Relaxed structures from a DFT study of C on Si's site near the interface of nitrided SiO2 on 4H-SiC(11-20)

They can include metastable forms and reference structures, such as a clean host or a free molecule. Learned potentials proposed many of the starting structures, and made any amorphous part.

A periodic cell (C69H4N12O60Si106, charge -2), relaxed in r2SCAN:
251
Lattice="10.6618 0 0 0 10.0772 0 0.2082 1.0451 27.3764" pbc="T T T"
C 2.695 2.18 0.515
Si 0.927 2.918 0.628
Si 2.545 0.226 0.695
Si 9.929 5.405 0.692
Si 0.908 7.848 0.748
Si 6.155 7.856 0.745
Si 7.951 0.415 0.767
Si 6.229 2.874 0.796
N 0.856 4.68 0.842
Si 4.559 5.327 0.791
N 0.921 9.582 0.75
C 6.218 9.721 0.75
N 7.813 2.175 0.905
N 6.185 4.635 0.9
N 4.587 7.085 0.929
N 9.981 7.143 0.886
Si 0.141 0.277 2.133
C 10.653 2.159 2.091
C 8.913 4.687 2.122
C 8.955 9.726 2.144
Si 3.537 2.753 2.168
Si 8.886 2.793 2.165
C 3.563 4.654 2.217
Si 1.809 5.298 2.199
Si 7.146 5.306 2.201
C 1.86 7.173 2.205
C 7.193 7.19 2.154
Si 8.973 7.835 2.177
C 3.489 9.745 2.215
Si 5.279 0.283 2.276
C 5.313 2.169 2.252
Si 3.608 7.821 2.26
C 2.312 0.475 3.006
C 2.604 1.936 3.569
C 1.064 9.762 3.65
Si 8.074 0.247 3.725
C 8.056 2.155 3.744
Si 0.901 2.743 3.667
C 0.935 4.642 3.734
Si 9.833 5.305 3.715
C 9.858 7.218 3.736
Si 6.284 7.81 3.739
Si 1.009 7.861 3.743
C 6.286 9.694 3.749
Si 6.256 2.761 3.767
C 6.278 4.661 3.76
Si 4.48 5.271 3.764
C 4.51 7.17 3.781
Si 0.159 0.242 5.225
Si 3.569 2.597 5.205
C 0.066 2.135 5.256
C 5.389 2.099 5.286
Si 8.953 2.753 5.271
C 3.593 4.558 5.261
C 8.949 4.65 5.263
Si 1.842 5.26 5.264
Si 7.171 5.279 5.279
C 1.864 7.158 5.279
C 7.193 7.173 5.272
Si 3.639 7.842 5.31
Si 8.972 7.808 5.269
C 9.007 9.692 5.253
Si 5.374 10.271 5.3
C 3.711 9.63 5.423
C 2.721 2.09 6.819
C 8.068 2.121 6.82
Si 0.962 2.735 6.794
Si 6.278 2.73 6.802
C 0.954 4.628 6.815
C 6.29 4.619 6.819
Si 4.501 5.224 6.799
Si 9.847 5.27 6.799
C 4.527 7.108 6.839
C 9.854 7.162 6.814
Si 0.975 7.788 6.798
Si 6.293 7.781 6.808
C 0.978 9.67 6.822
C 6.346 9.666 6.831
Si 2.776 10.264 6.798
Si 8.104 10.3 6.802
Si 3.616 2.722 8.338
Si 8.957 2.737 8.348
Si 1.848 5.256 8.338
Si 7.177 5.258 8.342
C 7.195 7.149 8.35
C 1.859 7.151 8.35
Si 8.969 7.78 8.34
Si 0.096 10.295 8.35
Si 5.413 10.285 8.337
C 0.071 2.114 8.352
C 5.397 2.108 8.351
C 3.618 4.61 8.359
C 8.955 4.627 8.351
Si 3.642 7.774 8.351
C 3.635 9.66 8.406
C 8.984 9.669 8.362
C 2.73 2.107 9.913
C 8.062 2.113 9.904
Si 0.953 2.728 9.885
Si 6.281 2.735 9.872
C 0.956 4.62 9.891
C 6.29 4.624 9.893
Si 4.514 5.253 9.878
Si 9.842 5.253 9.881
C 4.531 7.148 9.911
C 9.862 7.148 9.886
Si 0.98 7.774 9.875
Si 6.307 7.776 9.873
C 0.973 9.661 9.927
C 6.306 9.663 9.888
Si 2.752 10.285 9.913
Si 8.082 10.294 9.883
C 5.4 2.123 11.421
C 10.722 2.106 11.437
Si 3.61 2.739 11.44
Si 8.938 2.723 11.445
C 3.637 4.632 11.432
C 8.942 4.617 11.44
Si 1.851 5.244 11.412
Si 7.168 5.261 11.42
C 1.87 7.152 11.414
C 7.199 7.158 11.416
Si 3.652 7.776 11.44
Si 8.986 7.776 11.41
C 8.963 9.668 11.441
Si 5.42 10.297 11.404
C 3.634 9.672 11.478
Si 10.74 10.285 11.461
Si 9.861 5.26 12.943
C 2.682 2.12 13.039
C 8.036 2.103 13.036
Si 0.907 2.698 12.997
Si 6.266 2.747 12.967
C 0.948 4.602 12.971
C 6.283 4.637 13.012
Si 4.498 5.266 12.984
C 4.574 7.147 13.021
C 9.908 7.147 12.954
Si 1.016 7.766 12.961
Si 6.34 7.774 12.964
C 6.314 9.669 12.955
Si 2.726 10.312 13.007
Si 8.091 10.274 12.997
C 0.971 9.654 13.082
N 2.03 7.084 14.241
N 10.592 1.984 14.324
N 5.241 2.122 14.259
N 3.509 4.604 14.312
N 7.342 7.118 14.275
N 9.027 9.557 14.349
Si 1.897 5.347 14.398
Si 8.957 7.795 14.423
Si 5.365 10.434 14.361
Si 9.007 2.742 14.524
Si 3.657 2.851 14.456
C 9.012 4.646 14.54
Si 7.256 5.359 14.451
Si 3.607 7.799 14.473
C 3.669 9.665 14.492
Si 10.614 10.308 14.553
H 3.167 10.016 15.403
O 6.36 10.101 15.586
O 0.934 5.132 15.726
O 9.661 7.091 15.745
H 8.431 2.253 15.798
O 6.473 4.924 15.806
Si 9.994 5.48 15.901
O 4.186 7.307 15.918
O 3.155 2.507 15.995
O 0.444 9.89 16.09
O 4.157 4.675 17.129
Si 5.741 5.041 17.218
Si 6.404 10.008 17.162
Si 3.336 3.311 17.404
O 9.551 5.044 17.404
Si 4.642 7.588 17.435
O 5.154 9.107 17.638
O 7.79 9.344 17.593
Si 0.532 9.974 17.716
O 6.413 1.404 17.778
O 5.84 6.551 17.777
O 0.386 1.446 18.132
O 1.905 3.57 18.083
O 6.407 3.99 18.245
O 1.958 9.441 18.269
O 4.219 2.495 18.505
O 3.432 7.341 18.479
O 10.085 9.151 18.589
Si 5.827 2.558 18.711
Si 0.947 2.661 19.02
Si 9.877 5.028 18.983
Si 8.528 9.286 19.021
O 0.431 6.058 19.31
Si 2.747 8.52 19.348
O 10.329 3.547 19.45
O 7.874 8.024 19.789
O 8.617 5.498 19.898
O 8.26 10.589 19.957
O 3.938 9.334 20.069
O 6.299 2.331 20.221
O 1.808 2.15 20.283
O 1.779 7.92 20.501
Si 0.648 6.802 20.739
Si 8.418 6.868 20.769
Si 7.2 1.214 20.975
O 9.885 7.422 21.215
Si 4.547 9.792 21.494
O 6.134 10.161 21.465
Si 2.333 1.847 21.772
O 3.732 1.054 21.853
O 1.012 5.726 21.894
O 7.445 6.632 22.021
O 8.048 1.987 22.116
O 1.158 0.991 22.491
O 4.293 8.588 22.534
O 2.632 3.195 22.617
O 9.663 4.138 22.639
O 6.982 4.239 22.924
Si 8.308 3.301 23.046
Si 10.82 5.179 23.17
Si 6.816 5.815 23.297
O 5.278 6.321 23.545
Si 4.915 7.899 23.863
O 10.146 6.394 23.961
O 6.38 8.527 24.054
Si 1.014 10.872 24.102
Si 2.318 3.431 24.198
O 1.194 4.577 24.235
O 1.897 9.614 24.534
O 10.121 10.771 24.455
O 8.558 2.817 24.569
O 7.675 5.997 24.66
O 1.648 2.101 24.813
O 7.536 10.544 24.939
O 8.854 8.28 25.049
O 3.612 3.812 25.055
Si 9.077 6.683 25.129
O 3.986 8.26 25.133
Si 8.855 1.357 25.204
Si 7.401 8.966 25.207
Si 2.834 9.217 25.813
Si 4.022 4.038 26.616
O 9.519 6.133 26.573
O 6.871 8.466 26.632
O 3.347 10.528 26.638
O 9.07 1.315 26.783
O 5.575 3.516 26.82
H 0.393 3.675 26.758
O 4.105 5.673 26.831
O 1.869 8.344 26.774
H 5.881 11.109 27.239

A periodic cell (C69H4N12O60Si106, charge -2), relaxed in r2SCAN:
251
Lattice="10.6618 0 0 0 10.0772 0 0.2082 1.0451 27.3764" pbc="T T T"
C 2.727 2.126 0.597
Si 2.642 0.17 0.734
Si 0.955 2.863 0.667
Si 9.963 5.381 0.706
Si 6.167 7.826 0.749
Si 7.997 0.395 0.79
Si 6.258 2.846 0.82
Si 4.586 5.3 0.797
Si 0.938 7.834 0.8
C 6.256 9.698 0.764
N 7.853 2.147 0.927
N 0.879 4.628 0.852
N 6.216 4.604 0.903
N 4.613 7.045 0.918
N 10.006 7.134 0.9
N 1.007 9.601 0.869
C 8.935 4.665 2.129
Si 0.144 0.242 2.232
C 0.048 2.127 2.15
Si 8.927 2.772 2.191
C 3.596 4.656 2.214
Si 1.825 5.258 2.214
Si 7.168 5.284 2.204
C 1.867 7.113 2.207
C 7.211 7.174 2.158
Si 8.992 7.799 2.204
C 8.996 9.7 2.19
Si 5.304 0.268 2.278
C 5.339 2.15 2.271
Si 3.557 2.745 2.278
Si 3.614 7.754 2.292
C 3.541 9.633 2.32
Si 8.079 0.246 3.745
Si 0.971 2.76 3.735
Si 9.828 5.302 3.73
Si 6.3 7.792 3.74
C 2.725 9.486 3.728
C 1.12 9.666 3.75
C 6.294 9.687 3.744
C 8.068 2.147 3.76
C 2.682 2.274 3.751
Si 6.271 2.764 3.773
C 0.911 4.663 3.753
C 6.296 4.652 3.765
Si 4.499 5.261 3.769
C 4.552 7.135 3.779
C 9.845 7.189 3.755
Si 1.044 7.802 3.756
C 3.53 9.664 5.118
Si 0.138 0.245 5.241
Si 5.325 0.244 5.225
Si 3.568 2.752 5.227
Si 3.584 7.804 5.222
C 0.055 2.137 5.282
C 5.372 2.138 5.289
Si 8.954 2.759 5.284
C 8.941 4.65 5.278
C 3.616 4.655 5.314
Si 1.831 5.261 5.278
Si 7.17 5.284 5.286
C 1.834 7.134 5.313
C 7.188 7.179 5.282
Si 8.967 7.803 5.27
C 8.989 9.69 5.264
Si 2.719 10.322 6.716
C 2.712 2.136 6.817
C 8.045 2.136 6.826
Si 0.945 2.753 6.803
Si 6.263 2.759 6.803
C 0.94 4.637 6.83
C 6.276 4.65 6.828
Si 4.498 5.295 6.814
Si 9.836 5.279 6.805
C 4.504 7.178 6.82
C 9.839 7.173 6.823
Si 0.956 7.791 6.806
Si 6.266 7.803 6.793
C 0.952 9.681 6.822
C 6.257 9.691 6.781
Si 8.056 10.319 6.782
Si 3.6 2.758 8.336
Si 1.834 5.277 8.342
Si 7.163 5.284 8.342
C 7.17 7.178 8.342
Si 3.619 7.803 8.328
Si 8.945 7.798 8.336
C 3.609 9.692 8.309
C 8.939 9.687 8.346
Si 5.382 10.321 8.312
Si 10.72 10.317 8.341
C 5.378 2.138 8.351
C 10.71 2.131 8.359
Si 8.936 2.756 8.35
C 3.608 4.648 8.362
C 8.938 4.646 8.357
C 1.843 7.172 8.354
C 2.711 2.135 9.905
C 8.04 2.136 9.906
Si 0.932 2.752 9.884
Si 6.263 2.763 9.871
C 0.939 4.642 9.894
C 6.272 4.653 9.894
Si 4.497 5.284 9.877
Si 9.825 5.275 9.882
C 4.509 7.182 9.896
C 9.841 7.171 9.884
Si 0.959 7.794 9.872
Si 6.285 7.802 9.863
C 0.947 9.683 9.91
C 6.276 9.69 9.865
Si 2.724 10.316 9.86
Si 8.054 10.318 9.874
C 5.381 2.148 11.417
C 10.704 2.129 11.436
Si 8.919 2.746 11.444
Si 3.592 2.764 11.434
C 8.923 4.641 11.441
C 3.619 4.657 11.43
Si 1.833 5.267 11.412
Si 7.15 5.286 11.419
C 1.85 7.175 11.41
C 7.178 7.184 11.408
Si 3.631 7.801 11.424
Si 8.966 7.799 11.406
C 3.61 9.697 11.432
C 8.941 9.691 11.431
Si 5.398 10.323 11.387
Si 10.719 10.308 11.452
Si 9.843 5.283 12.942
C 6.294 9.693 12.942
C 2.665 2.143 13.032
C 8.018 2.125 13.035
Si 0.89 2.72 12.995
Si 6.248 2.77 12.964
C 0.93 4.625 12.971
C 6.265 4.661 13.01
Si 4.479 5.289 12.981
C 4.554 7.172 13.008
C 9.889 7.17 12.951
Si 0.997 7.788 12.957
Si 6.32 7.797 12.957
Si 2.707 10.336 12.977
Si 8.072 10.297 12.99
C 0.952 9.676 13.071
N 2.012 7.106 14.237
N 10.576 2.006 14.323
N 5.225 2.143 14.256
N 3.492 4.626 14.311
N 7.322 7.14 14.27
N 9.01 9.58 14.344
Si 1.88 5.37 14.397
Si 7.239 5.381 14.448
Si 8.938 7.816 14.42
Si 5.347 10.456 14.352
Si 8.99 2.763 14.522
Si 3.64 2.872 14.453
C 8.996 4.668 14.539
Si 3.589 7.822 14.461
C 3.65 9.687 14.464
Si 10.6 10.33 14.549
H 3.135 10.047 15.364
O 6.338 10.112 15.579
O 0.918 5.156 15.726
O 9.64 7.112 15.742
H 8.415 2.275 15.797
O 6.46 4.938 15.804
Si 9.977 5.5 15.901
O 4.174 7.331 15.906
O 3.141 2.524 15.993
O 0.437 9.911 16.087
O 4.149 4.685 17.132
Si 5.733 5.054 17.218
Si 6.392 10.018 17.156
Si 3.332 3.318 17.406
O 9.541 5.06 17.404
Si 4.631 7.602 17.424
O 5.136 9.124 17.634
O 7.771 9.34 17.592
Si 0.529 9.981 17.715
O 6.416 1.414 17.772
O 5.83 6.568 17.766
O 0.391 1.448 18.148
O 1.906 3.573 18.098
O 6.401 4.004 18.244
O 1.954 9.446 18.274
O 4.221 2.5 18.502
O 3.422 7.346 18.467
O 10.076 9.153 18.574
Si 5.829 2.567 18.709
Si 0.947 2.666 19.036
Si 9.873 5.033 18.982
Si 8.521 9.286 19.015
O 0.432 6.058 19.31
Si 2.746 8.519 19.348
O 10.322 3.551 19.448
O 7.879 8.026 19.797
O 8.617 5.501 19.902
O 8.26 10.592 19.949
O 3.944 9.315 20.08
O 6.306 2.335 20.219
O 1.798 2.168 20.311
O 1.78 7.918 20.502
Si 0.652 6.797 20.741
Si 8.424 6.869 20.776
Si 7.206 1.217 20.974
O 9.893 7.419 21.221
Si 4.556 9.785 21.5
O 6.141 10.162 21.464
O 3.742 1.051 21.843
Si 2.343 1.845 21.791
O 1.025 5.72 21.892
O 7.459 6.624 22.033
O 8.061 1.982 22.116
O 1.181 0.978 22.518
O 4.31 8.592 22.556
O 2.654 3.178 22.656
O 9.701 4.116 22.655
O 7.019 4.228 22.95
Si 8.341 3.284 23.06
Si 0.186 5.173 23.178
Si 6.842 5.806 23.315
O 5.303 6.316 23.56
Si 4.946 7.895 23.877
O 10.161 6.384 23.961
O 6.409 8.526 24.058
Si 1.043 10.867 24.13
Si 2.332 3.426 24.234
O 1.237 4.601 24.247
O 10.155 10.716 24.485
O 8.61 2.785 24.577
O 1.993 9.659 24.571
O 7.697 5.993 24.677
O 1.62 2.116 24.846
O 7.565 10.534 24.96
O 3.622 3.752 25.114
Si 9.104 6.674 25.141
O 8.884 8.27 25.055
Si 8.896 1.328 25.226
O 4.029 8.249 25.164
Si 7.43 8.953 25.217
Si 2.89 9.205 25.853
O 9.556 6.123 26.58
O 6.9 8.449 26.636
Si 4.044 3.986 26.675
O 3.438 10.488 26.729
O 9.116 1.282 26.806
O 5.602 3.469 26.849
H 0.426 3.596 26.799
O 1.871 8.38 26.79
O 4.123 5.62 26.851
H 5.957 11.099 27.235

A periodic cell (C69H4N12O60Si106, charge -1, net moment 1 μB), relaxed in r2SCAN:
251
Lattice="10.6618 0 0 0 10.0772 0 0.2082 1.0451 27.3764" pbc="T T T"
C 2.691 2.169 0.521
Si 2.587 0.211 0.596
Si 0.92 2.919 0.62
Si 9.929 5.414 0.685
Si 6.153 7.857 0.743
Si 7.94 0.426 0.76
Si 6.228 2.888 0.794
N 0.855 4.679 0.842
Si 4.554 5.33 0.797
Si 0.911 7.866 0.759
N 0.955 9.626 0.789
C 6.206 9.726 0.755
N 7.811 2.182 0.909
N 6.181 4.645 0.902
N 4.578 7.093 0.935
N 9.985 7.161 0.888
Si 0.06 0.271 2.131
C 10.661 2.155 2.095
C 8.915 4.696 2.122
Si 3.54 2.746 2.179
Si 8.884 2.803 2.169
C 3.556 4.651 2.224
Si 1.804 5.297 2.2
Si 7.144 5.312 2.204
C 1.856 7.178 2.207
C 7.189 7.196 2.156
Si 8.966 7.827 2.181
C 8.936 9.724 2.151
C 3.454 9.785 2.232
Si 5.281 0.303 2.276
C 5.314 2.182 2.254
Si 3.6 7.821 2.263
C 2.465 0.394 3.299
C 2.623 1.938 3.615
C 1.083 9.796 3.645
Si 8.058 0.261 3.738
C 8.053 2.167 3.746
Si 0.901 2.741 3.684
C 0.935 4.643 3.735
Si 9.831 5.309 3.721
C 9.857 7.229 3.739
Si 6.281 7.818 3.743
Si 1.004 7.862 3.746
C 6.273 9.704 3.747
Si 6.254 2.778 3.772
C 6.275 4.674 3.761
Si 4.477 5.281 3.767
C 4.503 7.186 3.78
Si 0.141 0.262 5.241
Si 3.576 2.639 5.232
Si 5.37 0.211 5.305
C 0.057 2.15 5.262
C 5.383 2.117 5.288
Si 8.944 2.769 5.28
C 3.589 4.582 5.266
C 8.944 4.664 5.264
Si 1.834 5.273 5.271
Si 7.166 5.292 5.286
C 1.855 7.175 5.279
C 7.187 7.187 5.273
Si 3.634 7.847 5.316
Si 8.966 7.817 5.277
C 8.997 9.703 5.252
C 3.691 9.648 5.401
C 2.717 2.109 6.82
C 8.062 2.135 6.822
Si 6.274 2.747 6.812
Si 0.955 2.753 6.805
C 0.949 4.644 6.816
C 6.284 4.635 6.821
Si 4.497 5.243 6.811
Si 9.84 5.283 6.808
C 4.52 7.128 6.838
C 9.847 7.176 6.816
Si 0.966 7.8 6.807
Si 6.288 7.795 6.815
C 0.97 9.684 6.817
C 6.333 9.681 6.828
Si 2.767 10.282 6.805
Si 8.095 10.316 6.81
Si 3.611 2.739 8.35
Si 1.842 5.271 8.347
C 1.852 7.166 8.35
Si 8.962 7.794 8.348
Si 5.407 10.302 8.345
C 0.065 2.128 8.353
C 5.392 2.124 8.353
Si 8.95 2.752 8.357
C 3.613 4.627 8.36
C 8.95 4.642 8.353
Si 7.172 5.273 8.351
C 7.188 7.165 8.35
Si 3.635 7.788 8.359
C 3.628 9.676 8.397
C 8.975 9.683 8.361
Si 0.086 10.31 8.356
C 2.724 2.122 9.914
C 8.056 2.128 9.905
Si 0.947 2.744 9.893
Si 6.277 2.751 9.881
C 0.95 4.635 9.892
C 6.285 4.64 9.895
Si 4.509 5.269 9.886
Si 9.836 5.268 9.889
C 4.525 7.164 9.91
C 9.855 7.163 9.887
Si 0.973 7.788 9.881
Si 6.301 7.791 9.88
C 0.967 9.676 9.923
C 6.299 9.678 9.887
Si 2.745 10.301 9.916
Si 8.075 10.309 9.89
C 5.395 2.138 11.422
C 10.717 2.12 11.438
Si 3.605 2.754 11.447
C 3.631 4.647 11.434
C 8.936 4.632 11.442
Si 1.846 5.259 11.419
Si 7.163 5.276 11.428
C 1.864 7.166 11.414
C 7.192 7.173 11.416
Si 3.646 7.79 11.446
Si 8.98 7.791 11.417
C 8.957 9.683 11.441
Si 5.414 10.312 11.41
Si 8.933 2.737 11.452
C 3.627 9.687 11.474
Si 10.734 10.3 11.466
Si 9.856 5.275 12.949
C 2.678 2.135 13.039
C 8.031 2.118 13.038
Si 0.903 2.712 13.002
Si 6.262 2.762 12.973
C 0.942 4.617 12.973
C 6.278 4.652 13.014
Si 4.493 5.28 12.99
C 4.567 7.162 13.02
C 9.902 7.162 12.955
Si 1.01 7.78 12.966
Si 6.333 7.789 12.97
C 6.308 9.684 12.956
Si 2.72 10.327 13.009
Si 8.085 10.289 13.003
C 0.965 9.668 13.08
N 2.025 7.098 14.24
N 10.587 1.997 14.324
N 5.236 2.135 14.259
N 3.504 4.618 14.312
N 7.336 7.131 14.276
N 9.022 9.571 14.349
Si 1.893 5.362 14.403
Si 8.95 7.809 14.429
Si 5.36 10.448 14.367
Si 9.002 2.756 14.529
Si 3.652 2.865 14.462
C 9.008 4.66 14.543
Si 7.251 5.372 14.457
Si 3.601 7.813 14.477
C 3.663 9.679 14.491
Si 10.609 10.322 14.557
H 3.159 10.031 15.401
O 6.357 10.113 15.587
O 0.929 5.145 15.727
O 9.656 7.104 15.746
H 8.425 2.265 15.801
O 6.468 4.931 15.807
Si 9.989 5.492 15.907
O 4.182 7.316 15.917
O 3.151 2.518 15.997
O 0.442 9.897 16.087
O 4.155 4.682 17.13
Si 5.739 5.049 17.223
Si 6.4 10.015 17.165
Si 3.335 3.319 17.408
O 9.547 5.053 17.406
Si 4.64 7.595 17.436
O 5.146 9.117 17.635
O 7.784 9.343 17.593
Si 0.528 9.977 17.716
O 6.414 1.41 17.782
O 5.84 6.561 17.775
O 0.384 1.449 18.129
O 1.902 3.576 18.084
O 6.406 3.998 18.248
O 1.955 9.443 18.266
O 4.218 2.502 18.508
O 3.43 7.344 18.479
O 10.082 9.153 18.586
Si 5.826 2.566 18.714
Si 0.943 2.664 19.016
Si 9.874 5.03 18.986
Si 8.525 9.287 19.019
O 0.43 6.057 19.314
Si 2.743 8.522 19.345
O 10.324 3.547 19.451
O 7.876 8.026 19.793
O 8.615 5.498 19.904
O 8.256 10.589 19.957
O 3.933 9.339 20.068
O 6.298 2.335 20.226
O 1.805 2.152 20.28
O 1.778 7.923 20.503
Si 0.649 6.803 20.741
Si 8.421 6.869 20.769
Si 7.197 1.213 20.973
O 9.887 7.418 21.224
Si 4.544 9.793 21.489
O 6.13 10.164 21.47
Si 2.33 1.848 21.765
O 3.722 1.047 21.865
O 1.019 5.729 21.9
O 7.449 6.632 22.027
O 8.049 1.978 22.122
O 1.147 1.004 22.492
O 4.289 8.587 22.533
O 2.631 3.193 22.619
O 9.664 4.137 22.642
O 6.984 4.231 22.932
Si 8.312 3.295 23.042
Si 10.821 5.179 23.167
Si 6.821 5.808 23.292
O 5.282 6.312 23.544
Si 4.918 7.888 23.846
O 10.151 6.392 23.968
O 6.373 8.529 24.06
Si 1.015 10.875 24.095
Si 2.313 3.428 24.193
O 1.185 4.568 24.242
O 1.906 9.616 24.525
O 10.13 10.758 24.48
O 8.568 2.812 24.571
O 7.671 5.995 24.664
O 1.66 2.092 24.825
O 7.535 10.544 24.956
O 3.603 3.811 25.064
Si 9.073 6.681 25.122
O 3.983 8.23 25.13
O 8.852 8.278 25.057
Si 8.858 1.354 25.204
Si 7.399 8.963 25.205
Si 2.836 9.189 25.783
Si 4.02 4.045 26.613
O 9.515 6.14 26.577
O 6.865 8.47 26.635
O 3.382 10.501 26.624
O 9.07 1.317 26.792
O 5.57 3.521 26.827
H 0.385 3.664 26.757
O 4.091 5.674 26.844
O 1.861 8.373 26.781
H 5.885 11.112 27.232
